Relaxed structures from a DFT study of these cases:
- Mo(CO)6 adsorbed on a full inhibitor layer of butyltrihydroxysilane (bound by Si(nBu)(OH)3 + OH* → SiC4H11O3* + H2O; 3.6 per nm²) on amorphous Al2O3 with 7.2 OH per nm²
- the reaction Mo(CO)6 → Mo(CO)5* + CO at a full inhibitor layer of butyltrihydroxysilane (bound by Si(nBu)(OH)3 + OH* → SiC4H11O3* + H2O; 3.6 per nm²) on amorphous Al2O3 with 7.2 OH per nm²
- the reaction [C4H11O3Si]* + Mo(CO)6 → [C4H11O3Si]Mo(CO)5* + CO at a full inhibitor layer of butyltrihydroxysilane (bound by Si(nBu)(OH)3 + OH* → SiC4H11O3* + H2O; 3.6 per nm²) on amorphous Al2O3 with 7.2 OH per nm²
- Mo(CO)6 adsorbed on a full inhibitor layer of butyltrihydroxysilane (bound by Si(nBu)(OH)3 + OH* → SiC4H11O3* + H2O; 3.6 per nm²), less one molecule per cell, on amorphous Al2O3 with 7.2 OH per nm²
- the reaction [C4H11O3Si]* + Mo(CO)6 → [C4H11O3Si]Mo(CO)5* + CO at a full inhibitor layer of butyltrihydroxysilane (bound by Si(nBu)(OH)3 + OH* → SiC4H11O3* + H2O; 3.6 per nm²), less one molecule per cell, on amorphous Al2O3 with 7.2 OH per nm²
- the reaction Mo(CO)6 → Mo(CO)5* + CO at a full inhibitor layer of butyltrihydroxysilane (bound by Si(nBu)(OH)3 + OH* → SiC4H11O3* + H2O; 3.6 per nm²), less one molecule per cell, on amorphous Al2O3 with 7.2 OH per nm²

They can include metastable forms and reference structures, such as a clean host or a free molecule. Learned potentials proposed many of the starting structures, and made any amorphous part.

A slab (Al36C21H54MoO74Si4), relaxed in r2SCAN+rVV10 with the first 52 atoms held:
190
Lattice="10.3634 0 0 -0.0736 10.699 0 0 0 37.5" pbc="T T F"
H 0.559 4.656 6
H 9.607 0.713 6.199
H 5.632 10.403 6.731
O 0.467 5.129 6.829
O 9.748 10.666 6.761
H 9.216 6.821 7.071
O 5.081 10.394 7.52
H 5.85 3.325 7.611
H 1.074 0.032 7.696
O 8.667 6.339 7.703
O 9.895 2.857 7.856
O 7.309 9.059 7.923
O 7.394 1.112 8.008
O 5.21 2.731 8.013
O 2.407 3.369 8.13
Al 9.449 4.684 8.081
Al 1.776 5.05 8.104
O 2.843 6.349 8.106
Al 8.641 10.293 8.097
O 1.708 0.529 8.281
Al 1.059 2.227 8.485
Al 5.694 1.061 8.626
O 7.882 4.029 8.639
O 9.609 8.793 8.656
Al 8.473 2.212 8.85
Al 5.698 9.097 8.78
Al 8.071 7.672 8.858
O 3.776 9.044 9.201
Al 3.864 3.176 9.336
O 0.419 4.942 9.326
O 9.387 0.712 9.424
Al 3.141 7.388 9.432
O 4.031 1.361 9.509
O 6.329 7.542 9.528
Al 2.936 10.63 9.5
O 5.972 10.427 9.972
Al 6.879 4.149 10.114
O 0.801 2.328 10.245
O 5.134 4.168 10.174
Al 10.305 8.272 10.16
O 1.593 7.613 10.329
O 9.011 7.104 10.36
O 7.605 2.534 10.503
O 2.728 4.054 10.619
Al 0.226 0.58 10.739
O 4.096 6.629 10.674
Al 0.954 4.024 10.782
O 1.936 10.629 10.955
O 7.274 5.504 11.122
Al 5.875 6.843 11.183
O 9.971 9.604 11.252
Al 4.009 4.947 11.604
Al 8.893 5.963 11.74
Al 5.944 10.135 11.673
O 10.052 4.557 11.981
Al 8.084 1.81 12.054
Al 1.941 7.236 12.082
O 9.815 1.39 12.173
O 6.353 8.402 12.184
O 7.133 0.445 12.483
O 2.458 5.626 12.577
O 5.226 5.951 12.621
O 0.192 7.373 12.639
O 4.421 10.49 12.571
O 4.508 3.531 12.699
Al 2.542 10.352 12.701
Al 10.05 9.095 12.897
O 2.691 8.482 13.085
O 7.658 3.095 13.18
O 2.286 1.425 13.26
O 0.853 10.202 13.516
O 8.566 5.898 13.602
Al 0.423 1.197 13.656
Al 6.003 3.27 13.681
Al 3.466 2.585 13.752
Al 9.651 4.359 13.833
Al 7.006 8.442 13.859
O 8.757 8.583 13.969
Al 5.07 0.143 14.24
Al 2.25 5.338 14.319
Al 5.089 6.103 14.315
O 5.02 1.887 14.44
O 0.3 2.892 14.374
Al 9.879 7.02 14.513
O 0.539 5.519 14.568
H 1.225 3.223 14.688
O 6.443 9.931 14.704
O 9.341 0.894 14.759
O 2.659 3.727 14.792
O 5.969 4.622 14.86
O 3.458 6.563 14.887
O 6.434 7.106 14.863
O 3.473 10.083 14.919
Al 2.697 8.296 14.981
O 0.847 8.105 15.16
Al 7.554 5.523 15.255
Al 7.98 0.01 15.426
O 8.685 4.071 15.406
H 0.537 8.817 15.749
H 3.128 10.625 15.662
Al 9.163 2.4 15.766
O 8.912 6.681 16.063
O 7.512 1.635 16.197
H 5.441 3.56 16.354
O 2.33 1.416 16.526
H 2.655 2.327 16.483
H 5.765 8.057 16.631
O 8.284 9.668 16.713
O 2.826 8.388 16.76
O 5.306 0.528 16.983
O 7.121 5.597 17.147
H 9.167 9.778 17.083
O 0.647 10.23 17.096
H 5.53 10.298 17.15
O 10.177 2.117 17.173
O 5.615 3.209 17.245
H 1.386 9.631 17.33
Si 6.345 1.745 17.362
O 5.432 8.58 17.375
Si 1.036 1.114 17.531
H 6.654 4.856 17.577
Si 8.547 6.377 17.625
H 9.633 4.4 17.833
Si 3.884 8.414 17.97
O 2.293 4.068 18.122
H 4.698 5.407 18.171
H 7.657 8.429 18.282
O 9.453 5.197 18.357
H 3.89 10.59 18.381
H 9.321 8.349 18.724
C 8.382 7.782 18.782
O 3.663 9.778 18.852
C 1.597 4.337 18.994
C 6.945 1.66 19.096
C 4.794 5.935 19.125
H 5.78 6.408 19.126
H 2.742 6.596 19.093
H 7.721 0.898 19.212
C 3.738 7.032 19.194
C 1.48 1.109 19.332
H 7.428 2.62 19.32
H 2.561 1.005 19.449
H 4.913 2.024 19.782
H 1.24 2.081 19.762
H 0.984 9.732 19.786
H 5.458 0.377 19.995
H 10.062 0.105 20.053
C 5.782 1.418 20.074
H 5.537 4.167 20.065
C 0.786 0.023 20.165
H 3.808 4.339 20.201
H 3.76 7.513 20.176
H 6.256 8.88 20.2
C 4.745 4.9 20.252
C 7.987 7.605 20.255
H 7.407 6.692 20.421
Mo 0.235 4.836 20.452
H 7.762 9.715 20.533
C 9.723 3.021 20.732
C 1.011 6.677 20.806
C 7.194 8.806 20.764
H 8.887 7.504 20.863
O 9.217 2.088 21.164
O 1.455 7.651 21.22
C 6.104 1.722 21.532
C 1.158 0.109 21.647
H 6.463 2.754 21.622
C 4.91 5.462 21.655
H 5.875 5.957 21.773
H 2.073 10.358 21.783
H 6.932 1.088 21.86
H 1.266 1.161 21.932
C 1.417 4.287 21.896
C 9.213 5.286 21.878
H 4.13 6.185 21.901
H 4.063 2.162 22.123
C 6.911 8.747 22.259
H 10.255 9.109 22.285
H 4.532 0.482 22.363
C 4.89 1.514 22.425
H 4.855 4.666 22.4
H 6.302 7.88 22.517
H 9.473 10.67 22.521
H 6.377 9.636 22.595
C 0.067 10.148 22.566
O 2.123 3.944 22.741
O 8.493 5.459 22.751
H 7.84 8.68 22.83
H 5.114 1.729 23.471
H 0.404 10.155 23.605

A slab (Al36C18H44MoO73Si3), relaxed in r2SCAN+rVV10 with the first 52 atoms held:
175
Lattice="10.3634 0 0 -0.0736 10.699 0 0 0 30" pbc="T T F"
H 0.559 4.656 6
H 9.607 0.713 6.199
H 5.632 10.403 6.731
O 0.467 5.129 6.829
O 9.748 10.666 6.761
H 9.216 6.821 7.071
O 5.081 10.394 7.52
H 5.85 3.325 7.611
H 1.074 0.032 7.696
O 8.667 6.339 7.703
O 9.895 2.857 7.856
O 7.309 9.059 7.923
O 7.394 1.112 8.008
O 5.21 2.731 8.013
O 2.407 3.369 8.13
Al 9.449 4.684 8.081
Al 1.776 5.05 8.104
O 2.843 6.349 8.106
Al 8.641 10.293 8.097
O 1.708 0.529 8.281
Al 1.059 2.227 8.485
Al 5.694 1.061 8.626
O 7.882 4.029 8.639
O 9.609 8.793 8.656
Al 8.473 2.212 8.85
Al 5.698 9.097 8.78
Al 8.071 7.672 8.858
O 3.776 9.044 9.201
Al 3.864 3.176 9.336
O 0.419 4.942 9.326
O 9.387 0.712 9.424
Al 3.141 7.388 9.432
O 4.031 1.361 9.509
O 6.329 7.542 9.528
Al 2.936 10.63 9.5
O 5.972 10.427 9.972
Al 6.879 4.149 10.114
O 0.801 2.328 10.245
O 5.134 4.168 10.174
Al 10.305 8.272 10.16
O 1.593 7.613 10.329
O 9.011 7.104 10.36
O 7.605 2.534 10.503
O 2.728 4.054 10.619
Al 0.226 0.58 10.739
O 4.096 6.629 10.674
Al 0.954 4.024 10.781
O 1.936 10.629 10.955
O 7.274 5.504 11.122
Al 5.875 6.843 11.183
O 9.971 9.604 11.252
Al 4.009 4.947 11.604
Al 8.872 5.956 11.722
Al 5.957 10.134 11.662
O 10.043 4.573 11.961
Al 8.074 1.811 12.065
Al 1.969 7.248 12.081
O 9.799 1.354 12.198
O 6.381 8.408 12.174
O 7.117 0.447 12.515
O 4.43 10.51 12.508
O 2.452 5.619 12.556
O 5.231 5.975 12.621
O 4.534 3.567 12.739
O 0.252 7.445 12.705
Al 2.553 10.369 12.725
Al 10.044 9.146 12.903
O 2.75 8.478 13.064
O 2.258 1.465 13.196
O 7.654 3.088 13.201
O 0.867 10.204 13.545
O 8.581 5.965 13.557
Al 0.417 1.191 13.7
Al 3.457 2.592 13.715
Al 6.014 3.276 13.778
Al 9.626 4.408 13.805
Al 7.034 8.455 13.84
O 8.778 8.648 14.014
Al 5.068 0.16 14.169
O 0.222 2.91 14.331
Al 2.256 5.318 14.297
Al 5.108 6.09 14.317
O 4.983 1.882 14.458
O 0.551 5.516 14.538
Al 9.969 7.057 14.496
H 1.144 3.243 14.639
O 6.398 9.91 14.715
O 9.328 0.872 14.844
O 2.607 3.689 14.778
O 3.384 10.191 14.751
O 6.013 4.665 14.895
O 3.468 6.519 14.85
O 6.45 7.133 14.87
Al 2.809 8.298 14.934
Al 7.571 5.59 15.275
O 1.001 8.069 15.286
O 8.664 4.154 15.371
H 3.018 0.028 15.451
Al 7.9 0.038 15.461
Al 9.07 2.473 15.702
O 7.392 1.714 15.985
H 2.282 2.182 15.984
O 8.979 6.724 15.99
H 0.743 8.643 16.026
O 1.889 1.301 16.127
H 6.073 7.878 16.453
H 6.729 1.96 16.632
O 3.37 8.46 16.604
O 8.219 9.841 16.88
O 10.031 2.351 17.171
H 4.483 4.511 17.224
O 4.857 10.547 17.218
O 7.294 5.637 17.312
H 7.564 9.25 17.269
H 2.022 4.007 17.394
O 5.897 8.067 17.4
H 9.707 10.209 17.376
Si 0.861 1.277 17.457
Si 8.895 6.217 17.55
O 0.3 10.426 17.536
H 9.908 4.12 17.649
H 6.609 6.276 17.596
Si 4.496 8.963 17.601
H 3.552 5.938 17.692
H 5.353 0.353 17.918
H 3.707 2.21 17.926
C 3.854 4.938 18.013
O 9.833 5.011 18.042
C 2.652 4.047 18.29
H 9.742 8.318 18.25
O 6.46 2.213 18.733
C 3.06 2.637 18.703
C 9.125 7.579 18.772
H 4.474 5.042 18.91
C 1.88 1.69 18.958
H 8.172 8.083 18.953
H 2.02 4.487 19.068
H 2.255 0.733 19.339
C 4.047 8.858 19.393
H 3.036 9.265 19.498
H 3.678 2.703 19.607
H 1.236 2.096 19.745
C 6.653 2.752 19.726
H 3.976 7.8 19.672
H 0.287 6.549 19.906
C 9.82 7.234 20.094
H 5.053 10.648 20.093
O 6.396 6.542 20.228
H 0.722 8.96 20.155
H 6.036 9.193 20.174
C 5.022 9.575 20.336
H 8.806 9.921 20.267
C 6.633 5.513 20.666
H 9.131 6.699 20.758
C -0.018 8.48 20.805
O 10.137 3.823 20.969
C 9.01 3.785 21.121
C 9.268 9.496 21.163
Mo 6.982 3.681 21.515
H 2.53 9.86 21.646
H 0.512 8.173 21.713
H 9.687 10.323 21.739
H 8.477 9.041 21.766
C 4.661 9.437 21.815
H 3.598 0.577 21.98
C 4.986 3.565 21.98
H 4.529 8.373 22.047
C 3.405 10.21 22.198
O 3.882 3.506 22.266
C 7.279 1.867 22.437
H 5.5 9.783 22.425
O 7.429 0.876 22.982
C 7.323 4.629 23.31
H 3.183 10.111 23.262
O 7.515 5.161 24.301

A slab (Al36C18H44MoO73Si3), relaxed in r2SCAN+rVV10 with the first 52 atoms held:
175
Lattice="10.3634 0 0 -0.0736 10.699 0 0 0 30" pbc="T T F"
H 0.559 4.656 6
H 9.607 0.713 6.199
H 5.632 10.403 6.731
O 0.467 5.129 6.829
O 9.748 10.666 6.761
H 9.216 6.821 7.071
O 5.081 10.394 7.52
H 5.85 3.325 7.611
H 1.074 0.032 7.696
O 8.667 6.339 7.703
O 9.895 2.857 7.856
O 7.309 9.059 7.923
O 7.394 1.112 8.008
O 5.21 2.731 8.013
O 2.407 3.369 8.13
Al 9.449 4.684 8.081
Al 1.776 5.05 8.104
O 2.843 6.349 8.106
Al 8.641 10.293 8.097
O 1.708 0.529 8.281
Al 1.059 2.227 8.485
Al 5.694 1.061 8.626
O 7.882 4.029 8.639
O 9.609 8.793 8.656
Al 8.473 2.212 8.85
Al 5.698 9.097 8.78
Al 8.071 7.672 8.858
O 3.776 9.044 9.201
Al 3.864 3.176 9.336
O 0.419 4.942 9.326
O 9.387 0.712 9.424
Al 3.141 7.388 9.432
O 4.031 1.361 9.509
O 6.329 7.542 9.528
Al 2.936 10.63 9.5
O 5.972 10.427 9.972
Al 6.879 4.149 10.114
O 0.801 2.328 10.245
O 5.134 4.168 10.174
Al 10.305 8.272 10.16
O 1.593 7.613 10.329
O 9.011 7.104 10.36
O 7.605 2.534 10.503
O 2.728 4.054 10.619
Al 0.226 0.58 10.739
O 4.096 6.629 10.674
Al 0.954 4.024 10.781
O 1.936 10.629 10.955
O 7.274 5.504 11.122
Al 5.875 6.843 11.183
O 9.971 9.604 11.252
Al 4.009 4.947 11.604
Al 8.872 5.954 11.723
Al 5.96 10.128 11.658
O 10.045 4.571 11.963
Al 8.07 1.815 12.063
Al 1.979 7.253 12.084
O 9.791 1.348 12.199
O 6.39 8.409 12.171
O 7.092 0.467 12.519
O 4.428 10.514 12.493
O 2.452 5.62 12.556
O 5.226 5.966 12.615
O 4.529 3.556 12.73
O 0.263 7.456 12.717
Al 2.558 10.369 12.725
Al 10.045 9.149 12.906
O 2.769 8.483 13.065
O 2.255 1.465 13.213
O 7.666 3.092 13.203
O 0.874 10.203 13.542
O 8.605 5.976 13.559
Al 0.416 1.189 13.69
Al 3.461 2.589 13.722
Al 6.016 3.281 13.762
Al 9.63 4.415 13.811
Al 7.034 8.442 13.849
O 8.781 8.685 14.033
Al 5.096 0.168 14.14
O 0.218 2.904 14.335
Al 2.269 5.317 14.298
Al 5.124 6.092 14.317
O 4.992 1.885 14.458
O 0.564 5.51 14.545
Al 9.994 7.055 14.503
H 1.141 3.239 14.641
O 6.403 9.908 14.699
O 3.411 10.207 14.749
O 2.606 3.683 14.784
O 3.48 6.515 14.849
O 6.48 7.104 14.826
O 9.365 0.848 14.872
O 6.011 4.652 14.884
Al 2.857 8.297 14.934
Al 7.557 5.608 15.275
O 1.042 8.068 15.281
O 8.664 4.165 15.376
Al 7.853 10.689 15.44
H 3.075 0.025 15.473
Al 9.053 2.471 15.689
O 7.4 1.675 15.952
H 2.315 2.246 16.04
O 9.026 6.765 16.009
H 0.77 8.63 16.02
O 1.97 1.364 16.279
H 6.664 1.966 16.494
O 3.433 8.481 16.591
O 7.938 9.775 16.921
O 10.011 2.364 17.165
H 4.631 4.234 17.177
O 7.239 5.714 17.228
H 2.151 3.999 17.372
H 6.632 8.477 17.35
H 8.774 9.891 17.393
O 5.073 10.465 17.404
Si 0.885 1.397 17.541
H 3.87 5.797 17.483
Si 8.826 6.256 17.549
H 6.555 6.399 17.455
H 6.035 10.503 17.51
H 9.87 4.198 17.623
O 0.327 10.502 17.631
O 5.865 7.981 17.709
Si 4.491 8.93 17.692
C 4.062 4.81 17.912
O 9.766 5.054 18.072
H 3.706 2.155 18.281
C 2.766 4.1 18.276
O 7.009 3.071 18.398
H 0.621 10.053 18.43
H 2.173 7.436 18.748
H 8.209 8.32 18.743
H 4.7 4.942 18.792
C 3.012 2.732 18.905
C 8.844 7.46 18.95
H 2.168 4.711 18.961
C 1.724 1.921 19.122
H 9.865 7.836 19.086
C 3.638 8.908 19.342
H 3.003 9.808 19.347
C 7.305 2.877 19.482
C 2.776 7.676 19.633
H 1.946 1.035 19.728
H 1.012 2.515 19.706
H 3.424 6.807 19.792
H 3.518 2.877 19.868
H 7.434 6.238 20.057
H 4.367 9.075 20.139
C 8.39 6.749 20.237
H 7.017 9.182 20.418
O 9.432 10.687 20.411
H 9.118 5.972 20.472
H 1.191 8.693 20.679
C 8.827 0.827 20.789
C 1.857 7.834 20.843
H 1.209 6.953 20.917
H 6.086 7.985 21.311
C 7.002 8.581 21.332
O 4.972 0.711 21.393
C 5.951 1.297 21.395
Mo 7.687 2.398 21.44
C 8.224 7.68 21.438
C 9.421 3.498 21.555
H 9.133 8.28 21.552
O 0.031 4.084 21.672
C 6.619 4.054 22.034
H 3.202 8.94 22.147
C 2.605 8.026 22.156
H 6.935 9.265 22.182
O 6.035 4.985 22.344
H 8.138 7.074 22.346
H 3.284 7.188 22.34
H 1.917 8.088 23.001
C 7.952 1.803 23.388
O 8.085 1.445 24.464

A slab (Al36C18H44MoO73Si3), relaxed in r2SCAN+rVV10 with the first 52 atoms held:
175
Lattice="10.3634 0 0 -0.0736 10.699 0 0 0 30" pbc="T T F"
H 0.559 4.656 6
H 9.607 0.713 6.199
H 5.632 10.403 6.731
O 0.467 5.129 6.829
O 9.748 10.666 6.761
H 9.216 6.821 7.071
O 5.081 10.394 7.52
H 5.85 3.325 7.611
H 1.074 0.032 7.696
O 8.667 6.339 7.703
O 9.895 2.857 7.856
O 7.309 9.059 7.923
O 7.394 1.112 8.008
O 5.21 2.731 8.013
O 2.407 3.369 8.13
Al 9.449 4.684 8.081
Al 1.776 5.05 8.104
O 2.843 6.349 8.106
Al 8.641 10.293 8.097
O 1.708 0.529 8.281
Al 1.059 2.227 8.485
Al 5.694 1.061 8.626
O 7.882 4.029 8.639
O 9.609 8.793 8.656
Al 8.473 2.212 8.85
Al 5.698 9.097 8.78
Al 8.071 7.672 8.858
O 3.776 9.044 9.201
Al 3.864 3.176 9.336
O 0.419 4.942 9.326
O 9.387 0.712 9.424
Al 3.141 7.388 9.432
O 4.031 1.361 9.509
O 6.329 7.542 9.528
Al 2.936 10.63 9.5
O 5.972 10.427 9.972
Al 6.879 4.149 10.114
O 0.801 2.328 10.245
O 5.134 4.168 10.174
Al 10.305 8.272 10.16
O 1.593 7.613 10.329
O 9.011 7.104 10.36
O 7.605 2.534 10.503
O 2.728 4.054 10.619
Al 0.226 0.58 10.739
O 4.096 6.629 10.674
Al 0.954 4.024 10.781
O 1.936 10.629 10.955
O 7.274 5.504 11.122
Al 5.875 6.843 11.183
O 9.971 9.604 11.252
Al 4.009 4.947 11.604
Al 8.87 5.959 11.725
Al 5.965 10.126 11.666
O 10.051 4.584 11.967
Al 8.066 1.799 12.057
Al 1.968 7.251 12.084
O 9.798 1.375 12.174
O 6.379 8.397 12.177
O 7.179 0.391 12.493
O 4.453 10.517 12.538
O 2.449 5.62 12.561
O 5.226 5.969 12.622
O 4.518 3.56 12.733
O 0.257 7.454 12.721
Al 2.564 10.373 12.735
Al 10.041 9.151 12.904
O 2.758 8.479 13.066
O 2.251 1.476 13.201
O 7.613 3.055 13.191
O 0.864 10.217 13.533
O 8.596 5.974 13.564
Al 0.412 1.21 13.652
Al 3.453 2.594 13.723
Al 5.994 3.276 13.771
Al 9.671 4.431 13.811
Al 7.031 8.461 13.846
O 8.781 8.661 14.028
Al 5.069 0.16 14.22
O 0.256 2.922 14.307
Al 2.268 5.328 14.304
Al 5.112 6.102 14.321
O 4.974 1.888 14.471
Al 9.972 7.078 14.525
H 1.173 3.241 14.637
O 0.566 5.538 14.563
O 6.421 9.92 14.728
O 3.328 10.227 14.717
O 9.359 0.888 14.811
O 2.624 3.7 14.797
O 6.004 4.661 14.886
O 3.471 6.527 14.858
O 6.46 7.13 14.859
Al 2.821 8.304 14.934
Al 7.57 5.591 15.233
O 8.665 4.14 15.327
O 1.013 8.086 15.306
H 2.95 0.073 15.397
Al 7.902 10.694 15.451
Al 9.072 2.465 15.68
O 7.441 1.649 16.033
O 8.978 6.725 16.023
H 0.751 8.664 16.039
H 2.429 2.341 16.098
O 2.171 1.441 16.381
O 3.457 8.506 16.568
H 6.775 1.78 16.712
H 6.114 7.922 16.679
O 8.409 9.793 16.836
O 4.91 0.091 17.06
H 4.154 0.688 17.144
O 10.108 2.421 17.1
O 7.251 5.638 17.181
H 4.511 4.541 17.341
H 7.689 9.331 17.29
H 2.074 4.115 17.419
H 9.874 10.276 17.402
Si 0.945 1.419 17.539
O 5.983 8.47 17.47
Si 4.509 9.211 17.539
H 9.909 4.104 17.614
H 6.827 4.898 17.627
Si 8.833 6.177 17.559
O 0.453 10.549 17.566
H 3.651 6.049 17.661
O 9.748 4.956 18.069
C 3.883 5.064 18.072
H 3.707 2.4 18.422
C 2.623 4.256 18.358
H 0.474 8.211 18.457
O 6.765 3.038 18.556
H 8.277 8.24 18.798
C 2.926 2.907 19.005
H 1.944 4.821 19.004
H 4.472 5.212 18.985
C 8.902 7.363 18.962
C 1.707 1.981 19.148
C -0.024 7.773 19.327
C 3.931 9.194 19.297
H 3.006 9.782 19.364
H 3.632 8.162 19.521
H 0.547 6.878 19.596
H 1.987 1.088 19.719
H 0.933 2.483 19.741
C 6.998 3.229 19.666
H 8.448 6.829 19.807
H 3.366 3.089 19.992
H 5.291 0.018 20.152
H 5.874 9.094 20.233
H 9.87 9.692 20.169
C 4.947 9.669 20.339
C 0.036 8.782 20.471
H 1.082 9.072 20.622
O 10.315 4.689 21.145
C 9.246 4.315 21.269
O 6.057 6.496 21.317
C 6.526 5.462 21.432
Mo 7.346 3.586 21.631
H 8.76 8.048 21.704
C 8.178 1.71 21.802
C 9.83 8.258 21.784
C 4.435 9.526 21.77
O 8.655 0.678 21.877
H 4.069 8.503 21.908
H 3.567 10.181 21.909
C 5.485 2.851 22.09
H -0.031 7.334 22.085
O 4.449 2.454 22.361
H 9.955 8.985 22.587
H 5.938 0.156 22.716
H 6.354 9.165 22.708
C 5.495 9.833 22.817
C 7.666 3.938 23.642
H 5.107 9.721 23.831
O 7.836 4.134 24.752

A slab (Al36C12H44O67Si3), relaxed in r2SCAN+rVV10 with the first 52 atoms held:
162
Lattice="10.3634 0 0 -0.0736 10.699 0 0 0 30" pbc="T T F"
H 0.559 4.656 6
H 9.607 0.713 6.199
H 5.632 10.403 6.731
O 0.467 5.129 6.829
O 9.748 10.666 6.761
H 9.216 6.821 7.071
O 5.081 10.394 7.52
H 5.85 3.325 7.611
H 1.074 0.032 7.696
O 8.667 6.339 7.703
O 9.895 2.857 7.856
O 7.309 9.059 7.923
O 7.394 1.112 8.008
O 5.21 2.731 8.013
O 2.407 3.369 8.13
Al 9.449 4.684 8.081
Al 1.776 5.05 8.104
O 2.843 6.349 8.106
Al 8.641 10.293 8.097
O 1.708 0.529 8.281
Al 1.059 2.227 8.485
Al 5.694 1.061 8.626
O 7.882 4.029 8.639
O 9.609 8.793 8.656
Al 8.473 2.212 8.85
Al 5.698 9.097 8.78
Al 8.071 7.672 8.858
O 3.776 9.044 9.201
Al 3.864 3.176 9.336
O 0.419 4.942 9.326
O 9.387 0.712 9.424
Al 3.141 7.388 9.432
O 4.031 1.361 9.509
O 6.329 7.542 9.528
Al 2.936 10.63 9.5
O 5.972 10.427 9.972
Al 6.879 4.149 10.114
O 0.801 2.328 10.245
O 5.134 4.168 10.174
Al 10.305 8.272 10.16
O 1.593 7.613 10.329
O 9.011 7.104 10.36
O 7.605 2.534 10.503
O 2.728 4.054 10.619
Al 0.226 0.58 10.739
O 4.096 6.629 10.674
Al 0.954 4.024 10.781
O 1.936 10.629 10.955
O 7.274 5.504 11.122
Al 5.875 6.843 11.183
O 9.971 9.604 11.252
Al 4.009 4.947 11.604
Al 8.872 5.955 11.723
Al 5.954 10.129 11.658
O 10.045 4.572 11.962
Al 8.057 1.812 12.066
Al 1.973 7.247 12.08
O 9.783 1.358 12.184
O 6.382 8.41 12.182
O 7.094 0.453 12.525
O 4.433 10.512 12.505
O 2.456 5.619 12.561
O 5.232 5.975 12.622
O 4.527 3.566 12.742
O 0.259 7.444 12.703
Al 2.559 10.374 12.733
Al 10.054 9.143 12.902
O 2.749 8.482 13.062
O 2.254 1.472 13.214
O 7.64 3.086 13.201
O 0.863 10.217 13.543
O 8.586 5.964 13.558
Al 0.4 1.204 13.67
Al 3.458 2.595 13.73
Al 6.008 3.29 13.778
Al 9.639 4.411 13.808
Al 7.043 8.463 13.849
O 8.787 8.646 14.006
Al 5.103 0.171 14.157
O 0.243 2.913 14.322
Al 2.264 5.324 14.304
Al 5.114 6.103 14.32
O 4.992 1.888 14.468
O 0.557 5.519 14.54
Al 9.969 7.059 14.493
H 1.162 3.24 14.643
O 6.427 9.923 14.738
O 3.388 10.209 14.724
O 9.335 0.894 14.838
O 2.621 3.697 14.798
O 6.013 4.675 14.895
O 3.473 6.528 14.852
O 6.455 7.142 14.875
Al 2.812 8.304 14.93
Al 7.574 5.592 15.278
O 1.003 8.072 15.275
H 3.022 0.047 15.42
O 8.666 4.147 15.361
Al 7.944 0.025 15.496
Al 9.091 2.478 15.723
O 8.983 6.732 15.989
O 7.446 1.68 16.097
H 2.434 2.279 16.116
H 0.753 8.593 16.052
O 2.16 1.381 16.387
H 6.09 7.97 16.486
O 3.36 8.487 16.596
H 6.782 1.843 16.769
O 8.372 9.791 16.853
O 10.141 2.425 17.124
O 4.874 10.636 17.208
H 4.201 0.547 17.27
O 7.313 5.615 17.292
H 7.695 9.308 17.34
H 2.164 4.061 17.421
H 4.628 4.462 17.385
O 5.907 8.22 17.414
H 9.843 10.296 17.437
Si 0.957 1.4 17.572
H 9.984 4.172 17.608
H 3.74 5.969 17.636
H 6.599 6.184 17.626
Si 8.902 6.23 17.55
Si 4.474 9.052 17.584
O 0.416 10.544 17.648
O 9.89 5.055 18.012
C 3.976 5 18.081
H 3.762 2.328 18.41
C 2.711 4.198 18.362
H 9.695 8.323 18.389
C 9.044 7.556 18.824
C 2.999 2.846 19.006
H 2.032 4.768 19.004
H 4.542 5.173 19.003
H 8.074 8.045 18.952
C 1.764 1.944 19.162
C 3.967 8.953 19.36
H 3.022 9.503 19.451
H 3.722 7.91 19.599
H 2.038 1.039 19.716
H 1.011 2.452 19.777
H 3.461 3.014 19.986
H 0.122 6.485 20.022
H 5.242 10.536 20.092
C 9.622 7.135 20.181
H 5.949 8.94 20.209
C 5.012 9.493 20.341
H 0.451 8.891 20.468
H 8.474 9.744 20.49
H 8.888 6.537 20.734
C 10.048 8.338 21.023
C 8.906 9.281 21.379
H 2.488 9.931 21.617
C 4.596 9.415 21.809
H 3.627 0.617 21.864
H 0.161 7.978 21.94
H 8.106 8.747 21.9
H 9.248 10.086 22.031
H 4.391 8.37 22.068
C 3.382 10.272 22.143
H 5.44 9.728 22.431
H 3.16 10.246 23.211
